Relaxed structures from a DFT study of C on N's site in Al7BN8 (Cm)

They can include metastable forms and reference structures, such as a clean host or a free molecule. Learned potentials proposed many of the starting structures, and made any amorphous part.

A periodic cell (Al105B15CN119, charge +1), relaxed in r2SCAN:
240
Lattice="9.7746 -9.1373 5.2844 -9.7746 -9.1373 -5.2844 4.8652 -9.1373 -10.5552" pbc="T T T"
Al -4.8 -16.769 -13.201
Al 0.05 -13.677 -13.136
N -1.792 -16.787 -13.043
N -2.558 -19.345 -12.928
N 0.697 -18.262 -12.251
N -4.229 -15.258 -12.289
N 0.818 -15.198 -12.291
N 0.911 -21.45 -12.204
B -2.324 -18.042 -12.161
Al -2.388 -15.175 -12.244
N 2.975 -21.408 -10.651
N 2.969 -15.212 -10.671
N -1.933 -12.166 -10.681
N -1.848 -18.197 -10.621
Al -4.894 -15.243 -10.569
Al 4.862 -15.214 -10.553
Al -0.034 -12.173 -10.56
N 3.111 -24.387 -10.516
Al 0.087 -21.315 -10.498
Al 0.029 -18.258 -10.539
N 3.14 -18.259 -10.519
N -1.76 -15.197 -10.52
Al 0.119 -15.212 -10.534
N 3.084 -12.191 -10.546
N 5.506 -25.911 -9.679
N -4.274 -16.747 -9.654
Al 2.455 -10.699 -9.662
N 5.377 -10.655 -9.686
Al 2.467 -22.939 -9.569
N 5.486 -22.82 -9.634
N 0.618 -19.774 -9.636
Al 2.492 -19.765 -9.647
N 5.466 -19.822 -9.636
N 0.621 -16.754 -9.624
Al 2.495 -16.759 -9.62
Al -2.392 -16.675 -9.614
N 5.477 -16.709 -9.624
N -4.291 -13.735 -9.639
Al -2.409 -13.715 -9.638
N 0.583 -13.666 -9.633
Al 2.46 -13.671 -9.644
N 5.465 -13.721 -9.631
N 0.579 -10.676 -9.646
Al 4.94 -19.79 -7.851
Al 9.81 -19.797 -7.858
Al 0.06 -16.724 -7.85
Al 9.806 -16.735 -7.852
Al -4.822 -13.674 -7.854
Al 0.05 -13.71 -7.856
Al 4.912 -13.734 -7.859
Al 9.779 -13.719 -7.862
Al 4.851 -10.765 -7.898
Al -4.822 -10.655 -7.85
Al 0.058 -10.638 -7.866
N 3.037 -22.979 -7.767
Al 4.956 -22.867 -7.849
N 7.905 -22.684 -7.794
N 7.896 -19.902 -7.801
Al 0.071 -19.796 -7.85
N 3.028 -19.681 -7.809
N 3.023 -16.873 -7.78
Al 4.935 -16.772 -7.848
N -1.858 -16.597 -7.779
N 7.888 -16.591 -7.778
N -1.868 -13.818 -7.794
N 7.901 -13.682 -7.815
N 2.999 -13.596 -7.804
N -6.745 -10.765 -7.793
N 2.969 -10.817 -7.807
N -1.861 -10.52 -7.808
N 3.053 -7.507 -7.807
C 5.838 -9.278 -7.091
N 0.652 -21.313 -6.993
Al 2.492 -21.314 -6.97
N 5.689 -21.324 -7.01
B 7.319 -21.31 -6.994
N 10.398 -21.301 -6.991
N 0.811 -18.261 -7.012
B 2.436 -18.254 -6.986
N 5.523 -18.279 -6.986
Al 7.36 -18.268 -6.975
N 10.559 -18.265 -7.016
N -4.077 -15.215 -7.016
B -2.448 -15.21 -6.994
N 0.634 -15.216 -6.981
Al 2.471 -15.224 -6.967
N 5.684 -15.246 -6.995
N 10.394 -15.224 -6.989
N -4.241 -12.165 -6.974
Al -2.398 -12.175 -6.988
N 0.795 -12.179 -7.021
B 2.412 -12.18 -7.011
N 5.445 -12.244 -6.977
B -7.334 -12.139 -7.01
N -4.082 -9.118 -7.006
B -2.431 -9.085 -7.027
N 0.663 -9.122 -7.02
Al 2.503 -9.142 -6.988
B 7.278 -15.28 -6.94
Al 7.259 -12.11 -6.945
N -1.876 -9.049 -5.506
N 2.963 -18.265 -5.395
N 12.71 -18.273 -5.401
N -1.925 -15.205 -5.375
N 7.833 -15.21 -5.404
N 2.937 -12.177 -5.38
N -6.81 -12.116 -5.355
N 2.98 -6.085 -5.398
Al 0.115 -18.261 -5.254
Al 4.862 -18.271 -5.269
N 7.998 -18.256 -5.254
Al 9.874 -18.266 -5.256
Al 14.601 -18.266 -5.289
Al -0.027 -15.219 -5.268
Al 9.735 -15.226 -5.271
Al -4.909 -12.151 -5.251
N -1.734 -12.175 -5.262
Al 0.142 -12.172 -5.261
Al 4.83 -12.189 -5.257
N 8.003 -12.137 -5.269
Al 0.02 -9.097 -5.309
N 3.148 -9.136 -5.263
Al 0.129 -6.069 -5.263
N 3.127 -21.306 -5.247
Al 5.003 -21.315 -5.248
N 3.109 -15.217 -5.242
Al 4.981 -15.222 -5.238
Al 5.035 -9.198 -5.247
N -6.635 -9.125 -5.226
Al -4.759 -9.134 -5.229
Al -2.297 -10.585 -4.553
N 0.601 -19.809 -4.357
Al 2.483 -19.817 -4.358
Al 7.365 -19.751 -4.363
Al -2.409 -16.772 -4.368
Al 7.351 -16.77 -4.367
N 0.601 -16.714 -4.355
Al 2.481 -16.711 -4.355
N 10.365 -16.716 -4.359
Al 2.468 -13.73 -4.351
Al -2.4 -13.648 -4.353
Al 7.35 -13.644 -4.369
N -4.204 -10.68 -4.355
Al -7.408 -10.553 -4.361
N 0.599 -10.605 -4.38
Al 2.477 -10.611 -4.363
N -4.252 -7.58 -4.356
N 0.62 -7.617 -4.366
Al 2.507 -7.638 -4.37
Al -2.372 -7.542 -4.387
N 0.617 -4.527 -4.362
Al 2.498 -4.524 -4.357
N 5.483 -19.765 -4.347
N 5.473 -16.771 -4.35
Al 12.242 -16.741 -4.348
N -4.27 -13.655 -4.344
N 0.581 -13.721 -4.341
N 5.475 -13.677 -4.344
N 10.359 -13.734 -4.338
N 5.503 -10.715 -4.323
Al 7.38 -10.65 -4.349
Al -7.257 -7.619 -4.349
N -1.887 -10.388 -2.737
Al 0.073 -16.754 -2.58
Al 4.946 -16.727 -2.566
Al 9.833 -16.748 -2.583
Al 0.089 -13.683 -2.559
Al 4.939 -13.699 -2.565
Al 9.823 -13.686 -2.559
Al -3.834 -10.702 -2.561
Al 0.004 -10.59 -2.616
Al 4.948 -10.639 -2.559
Al -4.764 -7.609 -2.576
Al 0.101 -7.551 -2.588
Al 4.953 -7.616 -2.583
Al 0.074 -4.555 -2.588
N -1.85 -16.89 -2.527
N 7.914 -16.841 -2.547
N 3.028 -16.61 -2.505
N 3.015 -13.807 -2.507
N 7.912 -13.554 -2.53
N 7.929 -10.759 -2.516
N 3.026 -10.506 -2.518
N 3.036 -7.713 -2.518
N -1.82 -7.338 -2.533
N -1.843 -4.64 -2.531
N 3.039 -4.409 -2.506
N -1.846 -13.626 -2.44
N 0.656 -18.262 -1.717
Al 2.497 -18.256 -1.683
Al -2.407 -15.313 -1.678
N 0.82 -15.214 -1.732
B 2.453 -15.218 -1.708
N 5.536 -15.212 -1.71
Al 7.375 -15.203 -1.712
N 10.596 -15.222 -1.732
B 12.229 -15.218 -1.691
N 5.7 -12.171 -1.723
B 7.33 -12.164 -1.711
N 0.605 -12.121 -1.74
Al 2.467 -12.145 -1.709
N 0.814 -9.101 -1.741
B 2.445 -9.111 -1.721
N 5.537 -9.122 -1.709
Al 7.378 -9.118 -1.694
Al -2.303 -8.908 -1.684
N 0.672 -6.053 -1.708
Al 2.509 -6.057 -1.69
B -2.409 -6.026 -1.741
Al -2.405 -3.022 -1.713
N 0.819 -3.026 -1.747
B -2.489 -12.652 -1.449
N 2.993 -15.214 -0.108
N 7.862 -12.161 -0.123
N 2.965 -9.11 -0.111
Al 0.131 -15.226 0.019
Al 4.891 -15.216 0.009
N 8.027 -15.189 0.009
Al 0.02 -12.189 0.002
N 3.116 -12.164 0.016
Al 4.999 -12.169 0.026
Al 9.763 -12.168 0.008
Al 0.154 -9.122 0.026
Al 4.867 -9.119 0.004
N 8.012 -9.12 0.03
Al 5.013 -6.066 0.03
N 3.134 -6.048 0.043
Al 0.088 -3.065 -0.01
Al 2.503 -13.66 0.915
N 5.495 -13.714 0.926
Al 7.378 -13.709 0.911
Al 2.489 -10.674 0.914
N 5.486 -10.62 0.921
Al 7.368 -10.612 0.912
N 5.482 -7.622 0.929
Al 2.49 -7.545 0.92
Al 2.48 -4.544 0.921
Al 9.835 -10.631 2.703
N 7.914 -10.516 2.761
B 7.33 -9.146 3.553

A periodic cell (Al105B15CN119, charge +3), relaxed in r2SCAN:
240
Lattice="9.7746 -9.1373 5.2844 -9.7746 -9.1373 -5.2844 4.8652 -9.1373 -10.5552" pbc="T T T"
Al -5.029 -16.42 -13.337
N -1.782 -19.666 -13.23
N -1.782 -16.884 -13.229
Al 0.059 -22.861 -13.135
Al 0.06 -13.689 -13.135
B -2.082 -18.275 -12.758
N 0.806 -21.327 -12.283
N 0.614 -18.275 -12.255
N -4.221 -15.252 -12.268
Al -2.372 -15.242 -12.271
N 0.806 -15.223 -12.283
C -2.815 -18.275 -11.419
N 2.964 -21.325 -10.669
N 2.964 -15.224 -10.669
N -1.917 -12.19 -10.684
Al -0.026 -12.187 -10.559
N 3.13 -24.375 -10.527
Al 0.125 -21.32 -10.523
Al 4.865 -21.319 -10.549
Al 0.056 -18.275 -10.502
N 3.109 -18.275 -10.523
N -1.767 -15.266 -10.532
Al -4.91 -15.223 -10.541
Al 0.126 -15.229 -10.523
Al 4.865 -15.231 -10.549
N 3.13 -12.174 -10.527
N -1.941 -18.275 -10.373
Al -2.394 -13.726 -9.65
Al 2.424 -10.681 -9.698
N 5.504 -25.922 -9.644
Al 2.48 -22.879 -9.64
N 5.488 -22.832 -9.625
N 0.601 -19.781 -9.61
Al 2.495 -19.772 -9.627
N 5.479 -19.827 -9.628
N 0.6 -16.768 -9.61
Al 2.495 -16.777 -9.627
N -4.289 -16.688 -9.57
N 5.479 -16.723 -9.628
N -4.273 -13.737 -9.644
N 0.598 -13.678 -9.63
Al 2.48 -13.67 -9.64
N 5.488 -13.718 -9.625
N 0.573 -10.684 -9.643
N 5.505 -10.628 -9.644
Al -2.434 -16.597 -9.45
Al 4.747 -10.991 -8.052
Al 4.947 -19.779 -7.851
Al 4.947 -16.771 -7.851
Al -4.811 -13.697 -7.859
Al 0.057 -13.722 -7.852
Al -4.81 -10.674 -7.872
Al 0.063 -10.649 -7.856
N 3.046 -22.982 -7.789
Al 4.969 -22.806 -7.843
N 7.913 -22.74 -7.795
N 7.912 -19.931 -7.793
Al 0.087 -19.814 -7.818
Al 9.828 -19.81 -7.847
N 3.032 -19.675 -7.79
N 3.032 -16.875 -7.79
Al 0.086 -16.736 -7.819
Al 9.828 -16.74 -7.847
N 7.912 -16.619 -7.793
N -1.855 -13.838 -7.8
N 7.913 -13.811 -7.796
Al 4.969 -13.743 -7.843
N 3.046 -13.567 -7.788
N -6.729 -10.795 -7.821
N 2.974 -10.769 -7.839
N -1.845 -10.536 -7.805
N 2.972 -7.504 -7.838
N -1.832 -16.607 -7.706
N 0.664 -21.335 -6.981
Al 2.5 -21.319 -6.972
N 5.707 -21.313 -7.002
B 7.333 -21.312 -6.988
N 10.42 -21.322 -6.982
N 0.822 -18.275 -6.999
B 2.453 -18.275 -6.982
N 5.536 -18.275 -6.991
Al 7.372 -18.275 -6.981
N 10.58 -18.275 -7.008
N -4.063 -15.22 -6.992
N 0.664 -15.216 -6.981
Al 2.5 -15.232 -6.972
N 5.707 -15.237 -7.002
B 7.333 -15.238 -6.988
N 10.42 -15.229 -6.982
B -7.307 -12.196 -7.035
N -4.223 -12.184 -7.009
Al -2.385 -12.181 -6.987
N 0.814 -12.192 -7.01
B 2.412 -12.242 -6.962
N 5.554 -12.161 -6.983
Al 7.403 -12.171 -6.988
N -4.056 -9.137 -7.039
B -2.428 -9.137 -7.016
N 0.665 -9.138 -6.993
Al 2.494 -9.138 -6.99
B -2.43 -15.212 -6.944
N 2.981 -18.275 -5.398
N 12.733 -18.274 -5.4
N -1.906 -15.214 -5.372
N 7.857 -15.223 -5.4
N -6.78 -12.203 -5.438
N 2.974 -12.181 -5.415
N -1.895 -9.137 -5.415
N 2.974 -6.094 -5.415
N 3.14 -21.328 -5.254
Al 4.881 -18.275 -5.274
N 8 -18.275 -5.258
Al 9.86 -18.275 -5.262
Al -0.006 -15.222 -5.267
N 3.14 -15.222 -5.254
Al 9.748 -15.225 -5.275
Al -4.872 -12.191 -5.298
N -1.744 -12.187 -5.262
Al 0.125 -12.183 -5.252
Al 4.864 -12.19 -5.257
N -6.62 -9.137 -5.313
Al -4.73 -9.138 -5.295
Al -0.006 -9.137 -5.282
N 3.198 -9.138 -5.284
Al 0.125 -6.093 -5.252
Al 5.012 -21.316 -5.245
Al 0.127 -18.275 -5.242
Al 5.012 -15.233 -5.245
N 8.007 -12.146 -5.248
Al 5.052 -9.138 -5.095
Al -7.249 -10.651 -4.496
Al -7.249 -7.624 -4.495
N 0.616 -19.828 -4.36
Al 2.497 -19.833 -4.376
N 5.499 -19.772 -4.36
Al 7.375 -19.764 -4.364
Al -2.393 -16.779 -4.351
N 5.499 -16.777 -4.36
Al 7.375 -16.785 -4.363
N 0.617 -16.723 -4.36
Al 2.497 -16.717 -4.376
N 10.347 -16.728 -4.359
Al 12.197 -16.731 -4.414
N -4.273 -13.672 -4.352
Al -2.39 -13.664 -4.357
N 0.617 -13.724 -4.355
Al 2.491 -13.742 -4.362
N 5.501 -13.675 -4.36
Al 7.38 -13.686 -4.367
N -4.243 -10.683 -4.396
Al -2.364 -10.688 -4.391
N 0.62 -10.629 -4.359
Al 2.496 -10.628 -4.367
N -4.244 -7.592 -4.396
Al -2.365 -7.586 -4.391
N 0.62 -7.647 -4.359
Al 2.497 -7.647 -4.368
N 0.617 -4.552 -4.356
Al 2.491 -4.533 -4.362
N 10.372 -13.734 -4.346
N 5.485 -10.725 -4.286
Al 7.34 -10.816 -4.166
Al 0.075 -16.765 -2.591
Al 9.837 -16.764 -2.571
Al 4.965 -16.738 -2.588
Al 0.073 -13.686 -2.587
Al 4.964 -13.714 -2.575
Al 9.831 -13.691 -2.567
Al -4.692 -10.673 -2.623
Al 0.074 -10.669 -2.576
Al -4.693 -7.603 -2.623
Al 0.074 -7.606 -2.576
Al 0.073 -4.59 -2.587
N -1.841 -16.876 -2.512
N 7.929 -16.877 -2.521
N 3.045 -16.617 -2.536
N 3.046 -13.822 -2.53
N -1.843 -13.574 -2.512
N 7.92 -13.574 -2.516
N -1.858 -10.783 -2.524
Al 4.928 -10.662 -2.507
N 3.027 -10.532 -2.519
N 3.027 -7.743 -2.519
Al 4.928 -7.613 -2.507
N -1.858 -7.492 -2.525
N -1.843 -4.701 -2.512
N 3.045 -4.453 -2.529
N 7.942 -10.806 -2.421
Al 2.51 -18.275 -1.754
N 0.833 -15.227 -1.756
B 2.468 -15.216 -1.75
N 0.833 -3.048 -1.756
N 0.667 -18.275 -1.717
Al -2.381 -15.226 -1.708
N 5.552 -15.228 -1.724
Al 7.39 -15.231 -1.703
N 10.588 -15.221 -1.726
B 12.187 -15.173 -1.679
B -2.418 -12.193 -1.712
N 0.655 -12.183 -1.71
Al 2.495 -12.185 -1.7
N 5.712 -12.193 -1.707
B 7.344 -12.2 -1.66
Al -2.372 -9.137 -1.694
N 0.813 -9.138 -1.729
B 2.441 -9.138 -1.708
N 5.544 -9.137 -1.694
B -2.418 -6.082 -1.713
N 0.655 -6.092 -1.71
Al 2.495 -6.09 -1.7
Al -2.381 -3.049 -1.707
Al 7.386 -9.137 -1.646
N 2.995 -15.209 -0.154
N 7.868 -12.198 -0.088
N 2.979 -9.138 -0.117
Al 0.138 -15.204 -0.029
Al 4.903 -15.221 -0.013
N 8.03 -15.225 0.023
N 3.138 -12.18 0.024
Al 5.015 -12.188 0.044
Al 9.769 -12.191 0.018
Al 0.13 -9.138 0.03
Al 4.88 -9.138 0.028
N 3.137 -6.095 0.024
Al 5.015 -6.087 0.044
Al 0.138 -3.071 -0.029
N 8.026 -9.137 0.063
Al 2.512 -13.67 0.907
N 5.502 -13.74 0.933
Al 7.384 -13.748 0.928
Al 2.497 -10.692 0.918
N 5.502 -10.638 0.934
Al 7.382 -10.634 0.933
Al 2.497 -7.584 0.918
N 5.501 -7.637 0.934
Al 2.512 -4.605 0.907
Al 9.849 -10.648 2.694
N 7.933 -10.536 2.772
B 7.342 -9.137 3.549
Al 9.752 -9.137 5.261

A periodic cell (Al105B15CN119, atomic moments summing to 0.6 μB), relaxed in r2SCAN:
240
Lattice="9.7746 -9.1373 5.2844 -9.7746 -9.1373 -5.2844 4.8652 -9.1373 -10.5552" pbc="T T T"
Al 0.064 -22.858 -13.134
N -1.796 -19.699 -13.092
N -1.81 -16.861 -13.088
Al -4.877 -16.67 -13.105
Al 0.063 -13.694 -13.136
N 0.825 -21.33 -12.289
B -2.379 -18.284 -12.308
N 0.664 -18.277 -12.273
N -4.234 -15.184 -12.263
Al -2.39 -15.231 -12.263
N 0.821 -15.224 -12.291
N 2.978 -21.323 -10.674
N -1.886 -18.275 -10.669
N 2.976 -15.231 -10.676
N -1.914 -12.184 -10.678
Al 0.006 -18.276 -10.556
Al -4.897 -15.212 -10.551
Al -0.016 -12.187 -10.557
N 3.13 -24.368 -10.528
Al 0.121 -21.32 -10.536
N 3.133 -18.276 -10.531
N -1.756 -15.23 -10.535
Al 0.122 -15.231 -10.536
N 3.127 -12.188 -10.534
Al 4.87 -9.144 -10.53
Al -2.395 -16.723 -9.651
N 5.487 -25.919 -9.596
Al 2.487 -22.874 -9.642
N 5.492 -22.815 -9.628
N 0.615 -19.776 -9.634
Al 2.494 -19.768 -9.642
N 5.492 -19.823 -9.631
N 0.613 -16.776 -9.635
Al 2.492 -16.785 -9.642
N -4.282 -16.711 -9.629
N 5.493 -16.729 -9.632
N -4.277 -13.722 -9.632
Al -2.396 -13.739 -9.645
N 0.606 -13.682 -9.636
Al 2.487 -13.679 -9.644
N 5.492 -13.74 -9.634
N 0.598 -10.689 -9.638
Al 2.476 -10.7 -9.648
N 5.492 -10.653 -9.633
Al 4.951 -22.828 -7.852
Al 0.068 -19.807 -7.859
Al 4.953 -19.781 -7.852
Al 9.837 -19.81 -7.851
Al 4.953 -16.769 -7.853
Al 0.069 -16.742 -7.858
Al -4.813 -13.691 -7.855
Al 0.066 -13.724 -7.857
Al 4.952 -13.721 -7.856
Al -4.812 -10.67 -7.856
Al 0.069 -10.653 -7.856
Al 4.915 -10.74 -7.862
N 3.031 -22.961 -7.796
N 7.921 -22.715 -7.794
N 7.921 -19.921 -7.794
N 3.037 -19.671 -7.796
N 3.037 -16.879 -7.797
Al 9.838 -16.743 -7.85
N -1.849 -16.627 -7.803
N 7.922 -16.631 -7.794
N -1.849 -13.833 -7.801
N 7.923 -13.838 -7.795
N 3.032 -13.59 -7.798
N -6.73 -10.783 -7.798
N 3.006 -10.806 -7.805
N -1.848 -10.536 -7.8
N 3.003 -7.473 -7.795
C 5.767 -9.161 -7.056
N 0.654 -21.317 -6.99
Al 2.494 -21.315 -6.976
N 5.705 -21.306 -7.007
B 7.335 -21.318 -6.992
N 10.425 -21.321 -6.987
N 0.82 -18.275 -7.012
B 2.451 -18.275 -6.994
N 5.541 -18.275 -6.987
Al 7.382 -18.275 -6.976
N 10.588 -18.277 -7.006
N -4.062 -15.225 -7.011
B -2.431 -15.23 -6.997
N 0.656 -15.233 -6.99
Al 2.496 -15.235 -6.977
N 5.706 -15.243 -7.01
B 7.336 -15.233 -6.993
N 10.427 -15.232 -6.984
B -7.312 -12.183 -6.997
N -4.223 -12.181 -6.994
Al -2.383 -12.184 -6.981
N 0.811 -12.193 -7.012
B 2.438 -12.194 -6.999
N 5.543 -12.226 -6.991
Al 7.388 -12.184 -6.984
N -4.06 -9.136 -7.016
B -2.43 -9.137 -6.999
N 0.658 -9.139 -6.997
Al 2.499 -9.144 -6.988
N 2.979 -18.273 -5.395
N 12.744 -18.277 -5.384
N -1.902 -15.23 -5.398
N 7.86 -15.227 -5.394
N -6.781 -12.186 -5.402
N 2.975 -12.184 -5.4
N -1.896 -9.137 -5.403
N 2.974 -6.086 -5.396
N 3.135 -21.317 -5.251
Al 5.013 -21.313 -5.25
Al 0.132 -18.274 -5.253
Al 4.88 -18.272 -5.272
N 8.016 -18.274 -5.25
Al -0.003 -15.233 -5.273
N 3.137 -15.231 -5.252
Al 5.014 -15.229 -5.253
Al 9.759 -15.228 -5.271
Al -4.88 -12.183 -5.277
N -1.743 -12.189 -5.256
Al 0.129 -12.19 -5.254
Al 4.877 -12.182 -5.282
N 8.017 -12.181 -5.253
N -6.627 -9.139 -5.25
Al -4.747 -9.139 -5.256
Al 0 -9.138 -5.28
Al 0.124 -6.085 -5.255
Al 9.891 -18.276 -5.25
N 3.099 -9.132 -5.246
Al 4.952 -9.102 -5.227
N 0.615 -19.821 -4.351
Al 2.497 -19.827 -4.359
N 5.498 -19.768 -4.35
Al 7.38 -19.765 -4.36
Al -2.384 -16.785 -4.365
N 5.498 -16.775 -4.351
Al 7.38 -16.783 -4.36
Al 2.498 -16.72 -4.359
N 10.375 -16.726 -4.352
Al 12.253 -16.719 -4.361
N -4.264 -13.681 -4.356
Al -2.383 -13.675 -4.363
N 0.618 -13.736 -4.352
Al 2.499 -13.741 -4.362
N 5.494 -13.676 -4.353
Al 7.376 -13.67 -4.364
N 10.38 -13.732 -4.351
N -4.247 -10.687 -4.368
Al -2.373 -10.693 -4.371
N 5.49 -10.666 -4.373
Al 7.379 -10.685 -4.372
Al -7.261 -10.635 -4.36
N 0.61 -10.638 -4.357
Al 2.486 -10.635 -4.361
Al -7.262 -7.649 -4.354
N -4.253 -7.589 -4.366
Al -2.377 -7.583 -4.371
N 0.606 -7.635 -4.357
Al 2.48 -7.634 -4.359
N 0.615 -4.539 -4.356
Al 2.495 -4.53 -4.36
N 0.616 -16.728 -4.349
Al 0.08 -16.768 -2.57
Al 9.844 -16.762 -2.571
Al 4.962 -16.74 -2.573
Al 0.084 -13.699 -2.573
Al 4.961 -13.717 -2.575
Al 9.839 -13.689 -2.573
Al -4.769 -10.66 -2.587
Al 0.08 -10.675 -2.576
Al 4.96 -10.643 -2.579
Al -4.774 -7.623 -2.585
Al 0.078 -7.602 -2.577
Al 4.959 -7.618 -2.565
Al 0.08 -4.58 -2.578
N -1.837 -16.879 -2.519
N 7.927 -16.875 -2.516
N 3.045 -16.629 -2.514
N 3.044 -13.834 -2.516
N -1.831 -13.586 -2.519
N 7.923 -13.578 -2.518
N -1.833 -10.79 -2.521
N 7.923 -10.783 -2.522
N 3.044 -10.536 -2.521
N 3.042 -7.738 -2.518
N -1.835 -7.489 -2.522
N -1.835 -4.693 -2.523
N 3.045 -4.443 -2.517
N 0.665 -18.274 -1.696
Al 2.507 -18.275 -1.69
Al -2.372 -15.231 -1.702
N 0.831 -15.234 -1.724
B 2.461 -15.233 -1.711
N 5.548 -15.226 -1.712
Al 7.389 -15.227 -1.699
N 10.584 -15.221 -1.727
B 12.21 -15.216 -1.708
B -2.415 -12.19 -1.716
N 0.67 -12.185 -1.712
Al 2.51 -12.185 -1.699
N 5.71 -12.178 -1.738
B 7.341 -12.18 -1.718
Al -2.365 -9.139 -1.703
N 0.83 -9.138 -1.737
B 2.46 -9.137 -1.717
N 5.548 -9.134 -1.712
Al 7.39 -9.136 -1.7
B -2.418 -6.09 -1.718
N 0.668 -6.092 -1.714
Al 2.508 -6.089 -1.698
Al -2.374 -3.047 -1.705
N 0.832 -3.048 -1.735
N 2.988 -15.232 -0.113
N 7.868 -12.181 -0.117
N 2.989 -9.139 -0.119
Al 0.142 -15.229 0.036
Al 4.891 -15.231 0.006
N 8.026 -15.225 0.027
Al 0.009 -12.183 0.004
N 3.147 -12.183 0.026
Al 5.024 -12.182 0.025
Al 9.768 -12.179 0.011
Al 0.144 -9.139 0.023
Al 4.889 -9.137 0.006
N 8.029 -9.137 0.027
Al 0.008 -6.096 0.002
N 3.148 -6.094 0.026
Al 5.025 -6.091 0.031
Al 0.141 -3.057 0.02
Al 2.509 -13.674 0.919
N 5.507 -13.731 0.924
Al 7.387 -13.737 0.918
Al 2.508 -10.693 0.917
N 5.508 -10.634 0.925
Al 7.39 -10.626 0.919
Al 2.509 -7.583 0.917
N 5.509 -7.641 0.926
Al 2.51 -4.603 0.917
Al 9.856 -10.647 2.715
N 7.938 -10.535 2.765
B 7.353 -9.139 3.569
